Zr6GeSb2 (P-62m)

The starting structure is a guess, made by putting other elements into another crystal's structure, and relaxing or resizing it with learned potentials.

We optimised the atoms and lattice with plane-wave r2SCAN in our DFT code, keeping the symmetry. We then ran the hybrid HSE06 (our DFT code) on the result. For comparison we relaxed it with PBEsol (our DFT code) and the machine-learned potential PET-OMAD-S.

Computing times, on virtual CPUs of a shared AMD EPYC server
Method | k-points | One run
r2SCAN (our DFT code) | 5×5×8 | 69 s on 1 CPU
r2SCAN (VASP) | 5×5×8 | not given
PBEsol (our DFT code) | 5×5×8 | 48 s on 1 CPU
r2SCAN+SOC (our DFT code) | 5×5×8 | 83 s on 2 CPUs
r2SCAN-L (VASP) | 5×5×8 | not given
HSE06 (our DFT code) | 5×5×8 | 2.8 min on 6 CPUs
PET-OMAD-S | n/a | under 1 s on 1 CPU
One run is the wall time to compute the 9-atom cell from scratch, at fixed geometry with those k-points, plus any analysis of its bands, orbitals and charges, which differs between methods.

HSE06 tends to make a metal's bands too wide and its moments too large, so a GGA is often nearer to measurement. The density of states is a broadened average over interpolated bands, and can be 20% or more from the value at the Fermi level itself.

data_Zr6GeSb2
_symmetry_space_group_name_H-M 'P-62m'
_symmetry_Int_Tables_number 189
_cell_length_a 7.588
_cell_length_b 7.588
_cell_length_c 3.956
_cell_angle_alpha 90
_cell_angle_beta 90
_cell_angle_gamma 120
loop_
_atom_site_label
_atom_site_fract_x
_atom_site_fract_y
_atom_site_fract_z
Ge1 0 0 0
Zr1 0 0.6009 0
Zr2 0 0.2448 0.5
Sb1 0.3333 0.6667 0.5

Formation energy (eV/atom): r2SCAN gives −0.806, PBEsol gives −0.770, PET-OMAD-S gives −0.772
Volume per atom (Å³): r2SCAN gives 21.92, PBEsol gives 21.25, PET-OMAD-S gives 21.21
Bulk modulus (GPa): PBEsol gives 126, PET-OMAD-S gives 109
Density of states at E_F (states/eV per atom): r2SCAN gives 0.37, HSE06 gives 0.27, PBEsol gives 0.44
Shear modulus (GPa): PBEsol gives 63, PET-OMAD-S gives 49
Debye temperature from elasticity (K): PBEsol gives 347, PET-OMAD-S gives 308
Highest phonon at Γ (cm⁻¹): PBEsol gives 283, PET-OMAD-S gives 276

It has no band gap in r2SCAN, and the states at the Fermi level are mainly Zr d. It has none in HSE06 either.

At 0 K, PBEsol finds no imaginary vibration at the zone centre.